Relaxed structures: Mg4NiZn3

In Mg4NiZn3, every Mg atom was replaced by Li, Al or Ag. Each began in the structure of Mg4NiZn3, and the atoms and the lattice relaxed within its symmetry.

Mg4NiZn3 (P4/mmm), relaxed in PBEsol (our DFT code):
{"group": "P4/mmm", "cell": {"a": 3.147, "c": 13.135}, "sites": [["Mg", "2g", 0, 0, 0.1077], ["Mg", "2g", 0, 0, 0.3677], ["Ni", "1c", 0.5, 0.5, 0], ["Zn", "1d", 0.5, 0.5, 0.5], ["Zn", "2h", 0.5, 0.5, 0.2337]]}

Mg4NiZn3 (P4/mmm), relaxed in BEEF-vdW (VASP):
{"group": "P4/mmm", "cell": {"a": 3.21, "c": 13.407}, "sites": [["Mg", "2g", 0, 0, 0.1072], ["Mg", "2g", 0, 0, 0.3678], ["Ni", "1c", 0.5, 0.5, 0], ["Zn", "1d", 0.5, 0.5, 0.5], ["Zn", "2h", 0.5, 0.5, 0.2339]]}

Mg4NiZn3 (P4/mmm), relaxed in r2SCAN+rVV10 (our DFT code):
{"group": "P4/mmm", "cell": {"a": 3.144, "c": 13.101}, "sites": [["Mg", "2g", 0, 0, 0.1083], ["Mg", "2g", 0, 0, 0.3679], ["Ni", "1c", 0.5, 0.5, 0], ["Zn", "1d", 0.5, 0.5, 0.5], ["Zn", "2h", 0.5, 0.5, 0.234]]}

Li4NiZn3 (P4/mmm), relaxed in PBEsol (our DFT code):
{"group": "P4/mmm", "cell": {"a": 2.967, "c": 11.921}, "sites": [["Li", "2g", 0, 0, 0.1057], ["Li", "2g", 0, 0, 0.3655], ["Ni", "1c", 0.5, 0.5, 0], ["Zn", "1d", 0.5, 0.5, 0.5], ["Zn", "2h", 0.5, 0.5, 0.2255]]}

Li4NiZn3 (P4/mmm), relaxed in BEEF-vdW (VASP):
{"group": "P4/mmm", "cell": {"a": 3.06, "c": 12.105}, "sites": [["Li", "2g", 0, 0, 0.1053], ["Li", "2g", 0, 0, 0.3671], ["Ni", "1c", 0.5, 0.5, 0], ["Zn", "1d", 0.5, 0.5, 0.5], ["Zn", "2h", 0.5, 0.5, 0.2276]]}

Li4NiZn3 (P4/mmm), relaxed in r2SCAN+rVV10 (our DFT code):
{"group": "P4/mmm", "cell": {"a": 2.97, "c": 11.947}, "sites": [["Li", "2g", 0, 0, 0.1058], ["Li", "2g", 0, 0, 0.3657], ["Ni", "1c", 0.5, 0.5, 0], ["Zn", "1d", 0.5, 0.5, 0.5], ["Zn", "2h", 0.5, 0.5, 0.2256]]}

Al4NiZn3 (P4/mmm), unstable to distortion according to a learned potential, relaxed in PBEsol (our DFT code):
{"group": "P4/mmm", "cell": {"a": 2.757, "c": 15.213}, "sites": [["Al", "2g", 0, 0, 0.101], ["Al", "2g", 0, 0, 0.3676], ["Ni", "1c", 0.5, 0.5, 0], ["Zn", "1d", 0.5, 0.5, 0.5], ["Zn", "2h", 0.5, 0.5, 0.2345]]}

Al4NiZn3 (P4/mmm), unstable to distortion according to a learned potential, relaxed in BEEF-vdW (VASP):
{"group": "P4/mmm", "cell": {"a": 2.795, "c": 15.538}, "sites": [["Al", "2g", 0, 0, 0.1001], ["Al", "2g", 0, 0, 0.3672], ["Ni", "1c", 0.5, 0.5, 0], ["Zn", "1d", 0.5, 0.5, 0.5], ["Zn", "2h", 0.5, 0.5, 0.2334]]}

Al4NiZn3 (P4/mmm), unstable to distortion according to a learned potential, relaxed in r2SCAN+rVV10 (our DFT code):
{"group": "P4/mmm", "cell": {"a": 2.75, "c": 15.18}, "sites": [["Al", "2g", 0, 0, 0.1013], ["Al", "2g", 0, 0, 0.3676], ["Ni", "1c", 0.5, 0.5, 0], ["Zn", "1d", 0.5, 0.5, 0.5], ["Zn", "2h", 0.5, 0.5, 0.2347]]}

Ag4NiZn3 (P4/mmm), unstable to distortion according to a learned potential, relaxed in PBEsol (our DFT code):
{"group": "P4/mmm", "cell": {"a": 3.099, "c": 12.238}, "sites": [["Ag", "2g", 0, 0, 0.1183], ["Ag", "2g", 0, 0, 0.3713], ["Ni", "1c", 0.5, 0.5, 0], ["Zn", "1d", 0.5, 0.5, 0.5], ["Zn", "2h", 0.5, 0.5, 0.2393]]}

Ag4NiZn3 (P4/mmm), unstable to distortion according to a learned potential, relaxed in BEEF-vdW (VASP):
{"group": "P4/mmm", "cell": {"a": 3.202, "c": 12.619}, "sites": [["Ag", "2g", 0, 0, 0.1171], ["Ag", "2g", 0, 0, 0.3707], ["Ni", "1c", 0.5, 0.5, 0], ["Zn", "1d", 0.5, 0.5, 0.5], ["Zn", "2h", 0.5, 0.5, 0.2382]]}

Ag4NiZn3 (P4/mmm), unstable to distortion according to a learned potential, relaxed in r2SCAN+rVV10 (our DFT code):
{"group": "P4/mmm", "cell": {"a": 3.105, "c": 12.257}, "sites": [["Ag", "2g", 0, 0, 0.1184], ["Ag", "2g", 0, 0, 0.3714], ["Ni", "1c", 0.5, 0.5, 0], ["Zn", "1d", 0.5, 0.5, 0.5], ["Zn", "2h", 0.5, 0.5, 0.2394]]}

Li4NiZn3 (P4/mmm), held on the lattice of Mg4NiZn3, relaxed in r2SCAN (our DFT code):
{"group": "P4/mmm", "cell": {"a": 3.154, "c": 13.156}, "sites": [["Li", "2g", 0, 0, 0.0957], ["Li", "2g", 0, 0, 0.3518], ["Ni", "1c", 0.5, 0.5, 0], ["Zn", "1d", 0.5, 0.5, 0.5], ["Zn", "2h", 0.5, 0.5, 0.2006]]}

Li4NiZn3 (P4/mmm), held on the lattice of Mg4NiZn3, relaxed in PBEsol (our DFT code):
{"group": "P4/mmm", "cell": {"a": 3.147, "c": 13.135}, "sites": [["Li", "2g", 0, 0, 0.0954], ["Li", "2g", 0, 0, 0.3508], ["Ni", "1c", 0.5, 0.5, 0], ["Zn", "1d", 0.5, 0.5, 0.5], ["Zn", "2h", 0.5, 0.5, 0.2]]}

Li4NiZn3 (P4/mmm), held on the lattice of Mg4NiZn3, relaxed in BEEF-vdW (VASP):
{"group": "P4/mmm", "cell": {"a": 3.21, "c": 13.405}, "sites": [["Li", "2g", 0, 0, 0.0968], ["Li", "2g", 0, 0, 0.358], ["Ni", "1c", 0.5, 0.5, 0], ["Zn", "1d", 0.5, 0.5, 0.5], ["Zn", "2h", 0.5, 0.5, 0.2075]]}

Li4NiZn3 (P4/mmm), held on the lattice of Mg4NiZn3, relaxed in r2SCAN+rVV10 (our DFT code):
{"group": "P4/mmm", "cell": {"a": 3.144, "c": 13.103}, "sites": [["Li", "2g", 0, 0, 0.096], ["Li", "2g", 0, 0, 0.3524], ["Ni", "1c", 0.5, 0.5, 0], ["Zn", "1d", 0.5, 0.5, 0.5], ["Zn", "2h", 0.5, 0.5, 0.2014]]}
